Relaxed structures from a DFT study of these cases:
- a 2-atom Mg cluster on graphene
- a single Mg adatom on graphene
- a 3-atom Mg cluster on graphene
- a 4-atom Mg cluster on graphene
- a 5-atom Mg cluster on graphene
- a 6-atom Mg cluster on graphene

They can include metastable forms and reference structures, such as a clean host or a free molecule. Learned potentials proposed many of the starting structures, and made any amorphous part.

A slab (C50Mg3), relaxed in PBEsol:
53
Lattice="12.294 0 0 6.147 10.6469 0 0 0 18.5294" pbc="T T F"
C 0 0 2
C 2.459 0 2.01
C 4.918 0 2.012
C 7.377 0 2.002
C 9.835 0.001 1.994
C 1.229 0.709 2.003
C 3.688 0.709 2.012
C 6.147 0.709 2.007
C 8.605 0.711 1.992
C 11.064 0.71 1.99
C 1.229 2.129 1.997
C 3.687 2.129 2.01
C 6.147 2.129 2.007
C 8.606 2.131 1.988
C 11.065 2.13 1.981
C 2.458 2.839 2.005
C 4.917 2.838 2.011
C 7.376 2.839 1.999
C 9.835 2.84 1.981
C 12.294 2.84 1.985
C 2.459 4.259 2.005
C 4.918 4.258 2.011
C 7.376 4.259 2.003
C 9.836 4.259 1.987
C 12.294 4.259 1.988
C 3.689 4.968 2.011
C 6.147 4.968 2.01
C 8.606 4.968 1.999
C 11.065 4.97 1.99
C 13.524 4.969 1.999
C 3.688 6.388 2.011
C 6.147 6.388 2.012
C 8.606 6.388 2.006
C 11.065 6.389 2.001
C 13.524 6.388 2.006
C 4.918 7.097 2.012
C 7.377 7.098 2.011
C 9.835 7.098 2.007
C 12.294 7.098 2.006
C 14.753 7.098 2.01
C 4.917 8.517 2.008
C 7.376 8.518 2.011
C 9.835 8.518 2.012
C 12.295 8.518 2.01
C 14.753 8.518 2.008
C 6.146 9.227 2.008
C 8.605 9.227 2.012
C 11.065 9.227 2.012
C 13.524 9.227 2.007
C 15.982 9.228 2.004
Mg 9.529 1.342 5.731
Mg 11.665 3.798 5.734
Mg 11.059 2.166 8.492

A slab (C50Mg3), relaxed in rev-vdW-DF2:
53
Lattice="12.3195 0 0 6.1598 10.669 0 0 0 18.5679" pbc="T T F"
C 0.001 0 2.004
C 2.464 0.001 2.015
C 4.928 0 2.016
C 7.391 0 2.005
C 1.232 0.712 2.007
C 3.696 0.712 2.017
C 6.16 0.712 2.011
C 8.624 0.71 1.995
C 11.088 0.711 1.993
C 1.233 2.135 2.001
C 3.698 2.135 2.015
C 6.16 2.134 2.011
C 8.624 2.132 1.991
C 11.087 2.133 1.984
C 2.465 2.845 2.009
C 4.929 2.847 2.015
C 7.393 2.845 2.002
C 9.855 2.844 1.984
C 12.319 2.844 1.989
C 2.463 4.268 2.009
C 4.928 4.269 2.016
C 7.392 4.267 2.007
C 9.854 4.266 1.99
C 12.319 4.266 1.991
C 3.695 4.98 2.015
C 6.161 4.979 2.015
C 8.624 4.979 2.003
C 11.087 4.977 1.993
C 13.551 4.979 2.002
C 3.695 6.402 2.016
C 6.159 6.402 2.017
C 8.623 6.402 2.011
C 11.087 6.399 2.004
C 13.551 6.401 2.009
C 4.927 7.114 2.017
C 7.391 7.113 2.016
C 9.856 7.112 2.011
C 12.319 7.112 2.01
C 14.782 7.113 2.014
C 4.928 8.536 2.013
C 7.393 8.535 2.017
C 9.855 8.534 2.016
C 12.318 8.534 2.014
C 14.782 8.535 2.012
C 6.161 9.247 2.012
C 8.624 9.248 2.017
C 11.087 9.247 2.016
C 13.55 9.246 2.011
C 16.015 9.245 2.007
C 16.016 10.668 1.996
Mg 9.534 1.335 5.692
Mg 11.68 3.826 5.698
Mg 11.105 2.145 8.466

A slab (C50Mg4, net moment 1 μB), relaxed in r2SCAN+rVV10:
54
Lattice="12.2745 0 0 6.1372 10.63 0 0 0 18.5" pbc="T T F"
C 12.274 8.503 1.948
C 13.502 9.213 1.947
C 0.001 0 2.022
C 2.453 0.001 2.016
C 4.907 0.004 1.978
C 7.365 0.003 1.967
C 9.821 0.005 1.995
C 1.226 0.71 2.023
C 3.681 0.711 2.002
C 6.136 0.712 1.977
C 8.595 0.713 1.982
C 11.048 0.711 2.013
C 1.227 2.127 2.018
C 3.682 2.127 2.01
C 6.136 2.13 1.996
C 8.593 2.129 1.998
C 11.047 2.127 2.013
C 2.454 2.835 2.014
C 4.909 2.836 2.007
C 7.365 2.837 2.003
C 9.821 2.835 2.008
C 12.275 2.835 2.014
C 2.455 4.25 2.006
C 4.91 4.252 2.013
C 7.364 4.252 2.015
C 9.819 4.252 2.009
C 12.274 4.25 2.003
C 3.683 4.959 2.005
C 6.138 4.96 2.017
C 8.592 4.96 2.014
C 11.046 4.959 1.999
C 13.502 4.956 1.995
C 3.684 6.375 1.994
C 6.139 6.377 2.021
C 8.591 6.376 2.017
C 11.044 6.374 1.984
C 13.502 6.375 1.973
C 4.912 7.084 2.011
C 7.364 7.086 2.025
C 9.818 7.082 2.003
C 12.273 7.084 1.963
C 14.732 7.084 1.967
C 4.913 8.502 2.014
C 7.364 8.504 2.026
C 9.817 8.503 2.006
C 14.73 8.502 1.96
C 6.139 9.214 2.024
C 8.589 9.215 2.019
C 11.046 9.215 1.972
C 15.959 9.214 1.995
Mg 13.15 7.193 4.873
Mg 10.495 8.781 4.851
Mg 15.754 8.861 4.861
Mg 13.1 10.45 4.88

A slab (C50Mg4, net moment 1 μB), relaxed in r2SCAN+rVV10:
54
Lattice="12.2745 0 0 6.1372 10.63 0 0 0 18.5" pbc="T T F"
C 7.364 2.832 1.947
C 9.821 2.832 1.95
C 7.365 4.251 1.944
C 8.593 4.962 1.947
C 0 0 2.009
C 2.454 0 2.017
C 4.909 0 2.012
C 1.227 0.708 2.016
C 3.682 0.707 2.017
C 6.136 0.705 1.997
C 8.592 0.704 1.983
C 11.048 0.707 1.995
C 1.229 2.124 2.02
C 3.68 2.123 2.021
C 6.136 2.122 1.979
C 8.592 2.123 1.953
C 11.049 2.123 1.979
C 2.454 2.834 2.029
C 4.908 2.83 2.006
C 12.276 2.831 2.005
C 2.455 4.252 2.031
C 4.907 4.252 2.011
C 9.819 4.251 1.951
C 12.278 4.251 2.015
C 3.679 4.963 2.025
C 6.137 4.963 1.981
C 11.047 4.963 1.991
C 13.505 4.962 2.027
C 6.136 6.383 1.989
C 8.592 6.381 1.974
C 11.048 6.383 1.997
C 13.504 6.379 2.027
C 15.956 6.379 2.023
C 4.909 7.089 2.01
C 7.363 7.091 1.984
C 9.821 7.091 1.988
C 12.276 7.089 2.017
C 14.73 7.087 2.028
C 4.91 8.505 2.012
C 7.364 8.508 2
C 9.82 8.507 2.004
C 12.275 8.505 2.017
C 14.73 8.505 2.02
C 6.136 9.213 2.008
C 8.592 9.214 2.007
C 11.048 9.213 2.013
C 13.503 9.212 2.015
C 15.956 9.212 2.014
C 13.502 10.628 1.998
C 15.957 10.628 1.998
Mg 5.967 4.05 4.682
Mg 11.23 4.435 4.773
Mg 8.71 2.643 5.007
Mg 8.481 5.844 4.996

A slab (C50Mg4), relaxed in r2SCAN+rVV10:
54
Lattice="12.2745 0 0 6.1372 10.63 0 0 0 18.5" pbc="T T F"
C 0 0 2
C 2.455 0 2.013
C 4.91 0 1.998
C 7.365 0 1.97
C 9.819 0.001 1.971
C 1.227 0.709 2.008
C 3.682 0.709 2.007
C 6.137 0.709 1.98
C 8.592 0.709 1.959
C 11.047 0.709 1.982
C 1.227 2.126 2.009
C 3.682 2.126 2.008
C 6.138 2.126 1.982
C 8.592 2.126 1.963
C 11.047 2.126 1.984
C 2.455 2.834 2.013
C 4.91 2.835 2
C 7.365 2.835 1.975
C 9.819 2.835 1.976
C 12.274 2.835 2.001
C 2.455 4.252 2.014
C 4.91 4.252 2.007
C 7.365 4.252 1.994
C 9.82 4.252 1.994
C 12.274 4.252 2.008
C 3.682 4.96 2.014
C 6.137 4.96 2.006
C 8.592 4.961 2
C 11.047 4.961 2.006
C 13.502 4.96 2.014
C 3.682 6.378 2.012
C 6.137 6.378 2.013
C 8.592 6.378 2.012
C 11.047 6.378 2.012
C 13.502 6.378 2.012
C 4.91 7.086 2.011
C 7.365 7.087 2.014
C 9.82 7.087 2.014
C 12.275 7.087 2.011
C 14.729 7.087 2.007
C 4.91 8.504 2.002
C 7.365 8.504 2.014
C 9.82 8.504 2.014
C 12.275 8.504 2.002
C 14.729 8.504 1.993
C 6.137 9.213 2.006
C 8.592 9.213 2.015
C 11.047 9.213 2.005
C 13.502 9.213 1.987
C 15.957 9.213 1.987
Mg 15.656 10.336 5.732
Mg 6.787 1.072 5.754
Mg 9.334 2.756 5.758
Mg 8.556 1.158 8.251

A slab (C50Mg4), relaxed in r2SCAN+rVV10:
54
Lattice="12.2745 0 0 6.1372 10.63 0 0 0 18.5" pbc="T T F"
C 0 0 2.008
C 2.455 0 2.004
C 4.91 0 2.009
C 7.364 0 2.014
C 9.819 0 2.014
C 1.227 0.709 1.998
C 3.682 0.709 1.999
C 6.137 0.709 2.01
C 8.592 0.709 2.015
C 11.046 0.708 2.009
C 1.228 2.126 1.981
C 3.682 2.126 1.983
C 6.137 2.126 2.004
C 8.592 2.126 2.014
C 11.047 2.126 2.002
C 2.455 2.835 1.969
C 4.91 2.835 1.989
C 7.365 2.835 2.01
C 9.82 2.835 2.009
C 12.274 2.835 1.986
C 2.455 4.252 1.961
C 4.91 4.253 1.983
C 7.365 4.252 2.009
C 9.82 4.252 2.008
C 12.275 4.252 1.98
C 3.682 4.961 1.969
C 6.138 4.961 1.999
C 8.592 4.961 2.012
C 11.047 4.961 1.997
C 13.502 4.96 1.967
C 3.683 6.378 1.982
C 6.137 6.378 2.004
C 8.592 6.378 2.013
C 11.047 6.378 2.002
C 13.502 6.378 1.981
C 4.91 7.087 1.999
C 7.365 7.087 2.013
C 9.82 7.087 2.012
C 12.274 7.086 1.997
C 14.73 7.086 1.986
C 4.91 8.504 2.008
C 7.365 8.504 2.013
C 9.819 8.504 2.013
C 12.274 8.504 2.008
C 14.729 8.504 2.003
C 6.137 9.213 2.012
C 8.592 9.213 2.013
C 11.047 9.213 2.012
C 13.502 9.213 2.01
C 15.957 9.212 2.009
Mg 4.08 3.792 5.748
Mg 14.212 5.97 5.738
Mg 13.397 3.027 5.751
Mg 14.654 4.274 8.249

A slab (C50Mg4, net moment 0.9 μB), relaxed in PBEsol:
54
Lattice="12.294 0 0 6.147 10.6469 0 0 0 18.5294" pbc="T T F"
C 0.001 0.001 2.026
C 2.457 0.001 2.019
C 4.915 0.004 1.981
C 7.377 0.003 1.97
C 9.837 0.005 1.998
C 1.228 0.711 2.026
C 3.687 0.712 2.005
C 6.146 0.714 1.98
C 8.609 0.714 1.985
C 11.066 0.712 2.016
C 1.229 2.13 2.021
C 3.688 2.13 2.013
C 6.146 2.133 1.999
C 8.607 2.132 2.001
C 11.065 2.13 2.016
C 2.458 2.839 2.017
C 4.917 2.84 2.011
C 7.376 2.841 2.006
C 9.836 2.84 2.012
C 12.295 2.839 2.018
C 2.459 4.257 2.009
C 4.918 4.259 2.016
C 7.376 4.259 2.018
C 9.834 4.259 2.013
C 12.294 4.257 2.006
C 3.689 4.967 2.008
C 6.147 4.968 2.02
C 8.606 4.968 2.018
C 11.064 4.966 2.002
C 13.524 4.964 1.998
C 3.69 6.385 1.997
C 6.149 6.387 2.025
C 8.604 6.386 2.021
C 11.062 6.384 1.987
C 13.524 6.385 1.976
C 4.92 7.096 2.014
C 7.376 7.098 2.028
C 9.834 7.094 2.006
C 12.293 7.096 1.966
C 14.755 7.095 1.97
C 4.921 8.516 2.017
C 7.375 8.517 2.029
C 9.833 8.517 2.009
C 12.294 8.517 1.952
C 14.753 8.516 1.963
C 6.149 9.228 2.027
C 8.603 9.229 2.022
C 11.064 9.229 1.976
C 13.524 9.227 1.95
C 15.984 9.228 1.998
Mg 13.171 7.205 4.881
Mg 10.511 8.795 4.859
Mg 15.779 8.875 4.868
Mg 13.121 10.466 4.888

A slab (C50Mg4, net moment 0.7 μB), relaxed in rev-vdW-DF2:
54
Lattice="12.3195 0 0 6.1598 10.669 0 0 0 18.5679" pbc="T T F"
C 0.001 0.001 2.021
C 2.463 0 2.018
C 4.926 0.002 1.991
C 7.392 0.002 1.981
C 9.857 0.004 1.998
C 1.232 0.712 2.026
C 3.695 0.713 2.011
C 6.159 0.714 1.99
C 8.625 0.714 1.992
C 11.089 0.713 2.014
C 1.232 2.134 2.026
C 3.696 2.135 2.02
C 6.16 2.136 2.006
C 8.624 2.135 2.005
C 11.087 2.135 2.018
C 2.464 2.844 2.025
C 4.928 2.847 2.018
C 7.392 2.846 2.011
C 9.856 2.846 2.014
C 12.32 2.844 2.023
C 2.464 4.266 2.018
C 4.927 4.269 2.022
C 7.391 4.268 2.021
C 9.856 4.268 2.015
C 12.319 4.266 2.013
C 3.695 4.979 2.017
C 6.16 4.978 2.023
C 8.624 4.978 2.018
C 11.088 4.978 2.007
C 13.552 4.976 2.007
C 3.697 6.4 2.006
C 6.16 6.4 2.021
C 8.622 6.399 2.015
C 11.086 6.399 1.994
C 13.552 6.399 1.989
C 4.929 7.112 2.012
C 7.391 7.112 2.02
C 9.854 7.109 2.002
C 12.319 7.111 1.98
C 14.785 7.111 1.986
C 4.931 8.535 2.01
C 7.391 8.534 2.017
C 9.853 8.534 2.004
C 12.318 8.535 1.972
C 14.784 8.534 1.979
C 6.162 9.248 2.016
C 8.621 9.247 2.012
C 11.086 9.248 1.985
C 13.551 9.246 1.972
C 16.017 9.248 1.999
Mg 13.205 7.206 5.096
Mg 10.425 8.783 5.093
Mg 15.915 8.907 5.102
Mg 13.134 10.481 5.095

A slab (C50Mg4), relaxed in PBEsol:
54
Lattice="12.294 0 0 6.147 10.6469 0 0 0 18.5294" pbc="T T F"
C 0 0 2.011
C 2.459 0 2.007
C 4.917 0 2.012
C 7.376 0 2.017
C 9.835 0 2.017
C 1.229 0.71 2.001
C 3.688 0.71 2.002
C 6.147 0.71 2.013
C 8.605 0.71 2.018
C 11.064 0.71 2.013
C 1.23 2.129 1.984
C 3.688 2.13 1.986
C 6.147 2.129 2.008
C 8.606 2.13 2.017
C 11.065 2.129 2.006
C 2.459 2.839 1.972
C 4.917 2.839 1.992
C 7.376 2.839 2.014
C 9.835 2.839 2.012
C 12.294 2.839 1.989
C 2.459 4.259 1.964
C 4.918 4.259 1.986
C 7.377 4.259 2.012
C 9.835 4.259 2.011
C 12.294 4.259 1.983
C 3.688 4.968 1.972
C 6.147 4.969 2.002
C 8.606 4.969 2.015
C 11.065 4.968 2
C 13.524 4.968 1.97
C 3.689 6.388 1.985
C 6.147 6.389 2.007
C 8.606 6.389 2.016
C 11.065 6.388 2.006
C 13.524 6.388 1.984
C 4.918 7.098 2.002
C 7.376 7.098 2.016
C 9.835 7.098 2.015
C 12.294 7.098 2
C 14.753 7.098 1.99
C 4.918 8.518 2.012
C 7.376 8.518 2.017
C 9.835 8.518 2.016
C 12.294 8.517 2.011
C 14.753 8.517 2.006
C 6.147 9.227 2.015
C 8.606 9.228 2.016
C 11.064 9.227 2.015
C 13.523 9.227 2.013
C 15.982 9.227 2.013
Mg 14.235 5.98 5.747
Mg 13.418 3.032 5.761
Mg 4.086 3.798 5.757
Mg 14.678 4.281 8.262

A slab (C50Mg4), relaxed in rev-vdW-DF2:
54
Lattice="12.3195 0 0 6.1598 10.669 0 0 0 18.5679" pbc="T T F"
C -0.001 0.001 2.015
C 2.464 0.001 2.011
C 4.927 0 2.017
C 7.391 0 2.022
C 9.854 -0.001 2.021
C 1.232 0.711 2.004
C 3.696 0.712 2.006
C 6.159 0.712 2.018
C 8.623 0.711 2.023
C 11.086 0.711 2.016
C 1.232 2.134 1.988
C 3.696 2.134 1.989
C 6.16 2.134 2.011
C 8.624 2.134 2.022
C 11.088 2.133 2.009
C 2.464 2.845 1.976
C 4.928 2.845 1.994
C 7.392 2.845 2.017
C 9.856 2.845 2.016
C 12.319 2.845 1.992
C 2.464 4.267 1.968
C 4.929 4.268 1.99
C 7.393 4.268 2.016
C 9.856 4.267 2.015
C 12.32 4.268 1.987
C 3.696 4.979 1.976
C 6.161 4.979 2.006
C 8.625 4.98 2.02
C 11.088 4.979 2.004
C 13.552 4.978 1.974
C 3.697 6.401 1.988
C 6.16 6.402 2.011
C 8.624 6.402 2.022
C 11.088 6.401 2.01
C 13.552 6.401 1.987
C 4.928 7.113 2.006
C 7.392 7.113 2.021
C 9.856 7.113 2.021
C 12.32 7.112 2.003
C 14.784 7.112 1.993
C 4.928 8.535 2.016
C 7.391 8.536 2.022
C 9.855 8.536 2.022
C 12.319 8.535 2.015
C 14.783 8.535 2.009
C 6.159 9.247 2.02
C 8.623 9.247 2.021
C 11.088 9.246 2.02
C 13.551 9.246 2.017
C 16.015 9.246 2.017
Mg 13.44 3.03 5.673
Mg 4.116 3.799 5.67
Mg 14.271 6.009 5.666
Mg 14.716 4.285 8.2

A slab (C50Mg5, net moment 1 μB), relaxed in r2SCAN+rVV10:
55
Lattice="12.2745 0 0 6.1372 10.63 0 0 0 18.5" pbc="T T F"
C 3.685 2.128 1.935
C 6.141 2.128 1.937
C 4.91 2.835 1.915
C 4.913 4.254 1.937
C 0 0 2.037
C 7.367 0.001 2.002
C 9.822 0.001 2.039
C 1.223 0.706 2.016
C 3.68 0.707 1.964
C 6.137 0.707 1.956
C 8.594 0.71 2.018
C 11.046 0.708 2.039
C 8.595 2.127 2.006
C 11.047 2.126 2.03
C 13.5 2.126 2.002
C 2.453 2.834 1.964
C 7.365 2.835 1.974
C 9.819 2.835 2.021
C 12.271 2.834 2.016
C 7.368 4.254 1.985
C 9.821 4.253 2.017
C 12.274 4.254 2.005
C 14.729 4.255 1.959
C 3.681 4.961 1.955
C 6.138 4.961 1.973
C 8.592 4.961 2.01
C 11.045 4.96 2.015
C 13.498 4.961 1.986
C 3.685 6.38 2.002
C 6.14 6.38 2.006
C 8.594 6.379 2.017
C 11.047 6.378 2.011
C 13.501 6.379 2.003
C 4.912 7.088 2.018
C 7.364 7.086 2.021
C 9.818 7.085 2.015
C 12.271 7.085 2.009
C 14.726 7.087 2.016
C 4.912 8.506 2.039
C 7.365 8.504 2.03
C 9.821 8.503 2.005
C 12.275 8.502 2.003
C 14.731 8.505 2.03
C 6.136 9.212 2.039
C 8.59 9.209 2.016
C 11.045 9.209 1.986
C 13.5 9.21 2.016
C 15.956 9.212 2.041
C 8.591 10.629 2.003
C 11.05 10.628 1.96
Mg 3.694 0.393 4.936
Mg 2.209 3.021 4.942
Mg 5.442 3.112 5.035
Mg 3.413 5.784 4.988
Mg 12.819 10.621 4.996

A slab (C50Mg5, net moment 1 μB), relaxed in r2SCAN+rVV10:
55
Lattice="12.2745 0 0 6.1372 10.63 0 0 0 18.5" pbc="T T F"
C 0 0 2.018
C 2.455 0.002 2.015
C 4.91 0.002 2.011
C 7.365 0 2.012
C 9.82 0 2.016
C 1.227 0.708 2.021
C 3.682 0.708 2.018
C 6.138 0.708 2.014
C 8.593 0.708 2.013
C 11.047 0.707 2.017
C 1.227 2.124 2.021
C 3.682 2.125 2.024
C 6.137 2.124 2.012
C 8.593 2.124 2.001
C 11.047 2.124 2.007
C 2.456 2.832 2.024
C 4.909 2.832 2.018
C 7.365 2.831 1.996
C 9.819 2.831 1.992
C 12.274 2.831 2.007
C 2.458 4.249 2.019
C 4.906 4.248 2.012
C 7.366 4.248 1.978
C 9.819 4.249 1.969
C 12.273 4.248 1.992
C 3.682 4.96 2.016
C 6.136 4.959 1.996
C 8.592 4.96 1.959
C 11.047 4.96 1.966
C 13.503 4.96 2.01
C 3.682 6.379 2.011
C 6.136 6.381 1.986
C 8.592 6.379 1.957
C 11.047 6.379 1.96
C 13.504 6.381 1.994
C 4.907 7.09 2.003
C 7.365 7.089 1.973
C 9.819 7.088 1.96
C 12.275 7.09 1.975
C 14.732 7.09 2.006
C 7.364 8.507 1.993
C 9.82 8.507 1.98
C 12.276 8.507 1.989
C 14.73 8.506 2.01
C 17.183 8.506 2.01
C 6.136 9.214 2.008
C 8.592 9.215 1.996
C 11.047 9.215 1.994
C 13.503 9.214 2.006
C 15.957 9.214 2.016
Mg 6.339 5.43 4.732
Mg 12.977 5.413 4.723
Mg 9.645 4.928 5.081
Mg 11.18 7.74 5.278
Mg 8.122 7.773 5.27

A slab (C50Mg5, net moment 1 μB), relaxed in r2SCAN+rVV10:
55
Lattice="12.2745 0 0 6.1372 10.63 0 0 0 18.5" pbc="T T F"
C 3.683 6.377 1.948
C 2.456 0.002 2.022
C 4.91 0.002 2.029
C 7.365 0.003 2.011
C 9.82 0.004 1.994
C 12.274 0.003 1.997
C 1.228 0.709 2.014
C 3.683 0.709 2.027
C 6.137 0.71 2.026
C 8.592 0.711 2.009
C 11.047 0.711 2.002
C 1.227 2.126 2.013
C 3.683 2.126 2.017
C 6.138 2.126 2.021
C 8.593 2.127 2.019
C 11.047 2.127 2.014
C 2.455 2.832 2.007
C 4.91 2.833 2.011
C 7.365 2.834 2.018
C 9.82 2.834 2.018
C 12.274 2.834 2.011
C 2.454 4.249 1.984
C 4.909 4.249 1.988
C 7.366 4.25 2.009
C 9.82 4.251 2.017
C 12.274 4.25 2.002
C 3.682 4.958 1.969
C 6.138 4.958 1.99
C 8.593 4.958 2.012
C 11.046 4.959 2.011
C 13.5 4.957 1.98
C 6.136 6.376 1.972
C 8.594 6.375 2.007
C 11.044 6.375 2.011
C 13.502 6.375 1.968
C 4.909 7.086 1.951
C 7.365 7.085 1.989
C 9.82 7.085 2.017
C 12.273 7.085 2
C 14.729 7.087 1.951
C 4.91 8.506 1.958
C 7.365 8.507 1.997
C 9.821 8.505 2.023
C 12.274 8.506 2.015
C 14.729 8.506 1.964
C 6.136 9.217 1.978
C 8.595 9.216 2.018
C 11.045 9.216 2.026
C 13.503 9.216 1.995
C 15.957 9.216 1.969
Mg 13.027 7.648 4.749
Mg 7.428 7.821 4.774
Mg 16.359 8.207 5.008
Mg 14.895 5.347 5.209
Mg 5.672 5.433 5.254

A slab (C50Mg5, net moment 1 μB), relaxed in r2SCAN+rVV10:
55
Lattice="12.2745 0 0 6.1372 10.63 0 0 0 18.5" pbc="T T F"
C 14.726 4.251 1.911
C 3.687 4.964 1.921
C 13.495 4.957 1.934
C 3.689 6.383 1.945
C -0.001 -0.001 2.013
C 4.91 0 2.032
C 7.365 0.001 2.034
C 9.819 0.001 2.021
C 1.226 0.707 2.005
C 3.682 0.704 2.017
C 6.138 0.708 2.032
C 8.593 0.709 2.028
C 11.047 0.709 2.013
C 3.684 2.12 1.987
C 6.141 2.124 2.02
C 8.592 2.126 2.024
C 11.045 2.124 2.004
C 13.495 2.122 1.977
C 2.451 2.83 1.95
C 4.915 2.831 1.989
C 7.367 2.835 2.02
C 9.819 2.834 2.013
C 12.271 2.832 1.978
C 12.27 4.249 1.965
C 4.916 4.254 1.961
C 7.367 4.252 2.011
C 9.818 4.251 2.011
C 6.143 4.964 1.989
C 8.593 4.961 2.015
C 11.044 4.96 1.995
C 6.14 6.379 1.989
C 8.591 6.378 2.017
C 11.042 6.378 2.009
C 13.498 6.378 1.973
C 4.913 7.089 1.976
C 7.366 7.088 2.011
C 9.818 7.088 2.023
C 12.268 7.09 2.009
C 14.735 7.092 1.974
C 4.911 8.506 2.001
C 7.365 8.505 2.016
C 9.819 8.504 2.03
C 12.272 8.508 2.027
C 14.731 8.51 2.007
C 6.138 9.213 2.013
C 8.592 9.213 2.025
C 11.046 9.213 2.034
C 13.501 9.216 2.026
C 15.959 9.215 2.011
C 8.591 10.628 2.017
Mg 3.391 3.733 4.258
Mg 13.877 6.389 4.481
Mg 13.555 4.175 6.539
Mg 3.699 5.81 6.602
Mg 3.911 2.876 7.083

A slab (C50Mg5, net moment 1 μB), relaxed in r2SCAN+rVV10:
55
Lattice="12.2745 0 0 6.1372 10.63 0 0 0 18.5" pbc="T T F"
C 9.825 0.003 1.932
C 4.916 8.504 1.949
C 14.723 8.502 1.931
C 15.958 9.213 1.913
C 0.005 0.001 1.973
C 2.456 0 2.009
C 4.907 -0.001 2.008
C 1.23 0.71 2
C 3.682 0.71 2.017
C 6.133 0.709 2.003
C 8.591 0.71 1.971
C 11.053 0.711 1.961
C 1.228 2.127 2.011
C 3.682 2.126 2.025
C 6.135 2.127 2.023
C 8.592 2.132 2.011
C 11.05 2.129 1.993
C 2.455 2.834 2.022
C 4.91 2.835 2.031
C 7.361 2.838 2.026
C 9.823 2.839 2.009
C 12.277 2.836 2.01
C 2.454 4.25 2.021
C 4.91 4.251 2.031
C 7.365 4.253 2.034
C 9.82 4.254 2.024
C 12.274 4.252 2.017
C 3.682 4.957 2.021
C 6.137 4.96 2.031
C 8.592 4.962 2.031
C 11.048 4.962 2.019
C 13.501 4.959 2.014
C 3.682 6.372 1.993
C 6.142 6.375 2.017
C 8.593 6.378 2.025
C 11.046 6.378 2.013
C 13.497 6.375 1.996
C 4.913 7.082 1.988
C 7.367 7.087 2.015
C 9.819 7.087 2.017
C 12.272 7.085 1.995
C 14.725 7.083 1.97
C 7.368 8.504 2.001
C 9.819 8.503 2.012
C 12.27 8.503 1.982
C 6.145 9.216 1.973
C 8.594 9.214 2.009
C 11.045 9.213 2.001
C 13.494 9.211 1.952
C 13.494 10.627 1.97
Mg 16.008 8.244 4.282
Mg 8.861 0.655 4.485
Mg 16.95 10.204 6.537
Mg 14.177 9.28 6.611
Mg 16.377 7.334 7.114

A slab (C50Mg5, net moment 0.8 μB), relaxed in PBEsol:
55
Lattice="12.294 0 0 6.147 10.6469 0 0 0 18.5294" pbc="T T F"
C 0 0.001 1.995
C 2.459 0.001 2.012
C 4.917 0.001 2.019
C 7.377 0.002 2.007
C 9.835 0.003 1.991
C 1.23 0.71 2.007
C 3.688 0.71 2.015
C 6.146 0.71 2.014
C 8.606 0.711 2.001
C 11.065 0.711 1.998
C 1.229 2.129 2.009
C 3.688 2.128 2.007
C 6.148 2.128 2.007
C 8.607 2.129 2.006
C 11.064 2.13 2.009
C 2.458 2.836 2.005
C 4.918 2.837 2
C 7.378 2.837 2.002
C 9.835 2.839 2.011
C 12.294 2.839 2.011
C 2.457 4.256 1.998
C 4.918 4.255 1.988
C 7.379 4.256 2.003
C 9.836 4.258 2.018
C 12.293 4.258 2.014
C 3.688 4.967 1.983
C 6.148 4.967 1.995
C 8.607 4.967 2.014
C 11.064 4.968 2.02
C 13.521 4.967 2.003
C 3.688 6.388 1.974
C 6.148 6.389 1.985
C 8.607 6.387 2.012
C 11.064 6.386 2.024
C 13.522 6.387 2.002
C 4.918 7.099 1.97
C 7.378 7.099 1.996
C 9.836 7.098 2.025
C 12.292 7.098 2.02
C 14.752 7.099 1.986
C 7.377 8.52 1.994
C 9.835 8.518 2.026
C 12.292 8.519 2.024
C 14.752 8.52 1.989
C 17.212 8.52 1.971
C 6.148 9.23 1.982
C 8.606 9.229 2.012
C 11.063 9.229 2.024
C 13.523 9.23 2.007
C 15.982 9.23 1.979
Mg 5.883 5.287 5.003
Mg 15.101 5.264 5.001
Mg 16.689 8.091 5.05
Mg 13.299 7.729 5.078
Mg 7.828 7.632 5.161

A slab (C50Mg5, net moment 0.1 μB), relaxed in rev-vdW-DF2:
55
Lattice="12.3195 0 0 6.1598 10.669 0 0 0 18.5679" pbc="T T F"
C 0 0.002 2.003
C 2.464 0 2.014
C 4.928 0.001 2.033
C 7.392 0.002 2.035
C 9.855 0.001 2.016
C 1.233 0.712 2.015
C 3.696 0.711 2.03
C 6.16 0.712 2.041
C 8.624 0.712 2.034
C 11.087 0.711 2.016
C 1.232 2.134 2.022
C 3.696 2.134 2.029
C 6.16 2.134 2.038
C 8.624 2.134 2.035
C 11.088 2.133 2.025
C 2.464 2.844 2.021
C 4.928 2.844 2.027
C 7.392 2.845 2.032
C 9.856 2.844 2.027
C 12.319 2.844 2.02
C 2.464 4.266 2.005
C 4.926 4.266 2.008
C 7.393 4.266 2.014
C 9.856 4.266 2.014
C 12.32 4.266 2.009
C 3.695 4.978 1.994
C 6.16 4.977 2.002
C 8.624 4.977 2.005
C 11.088 4.977 2.002
C 13.552 4.977 1.996
C 3.696 6.401 1.98
C 6.16 6.402 1.977
C 8.624 6.401 1.988
C 11.087 6.399 1.991
C 13.552 6.399 1.988
C 4.928 7.113 1.971
C 7.392 7.114 1.972
C 9.856 7.114 1.988
C 12.32 7.113 1.998
C 14.783 7.114 1.986
C 7.392 8.536 1.972
C 9.856 8.537 1.997
C 12.32 8.537 2.014
C 14.782 8.537 1.999
C 17.246 8.536 1.974
C 6.16 9.248 1.98
C 8.624 9.248 1.993
C 11.087 9.248 2.019
C 13.551 9.249 2.02
C 16.014 9.248 1.995
Mg 8.988 6.822 5.136
Mg 12.173 6.95 5.134
Mg 6.033 5.678 5.165
Mg 15.368 6.783 5.171
Mg 5.843 8.825 5.247
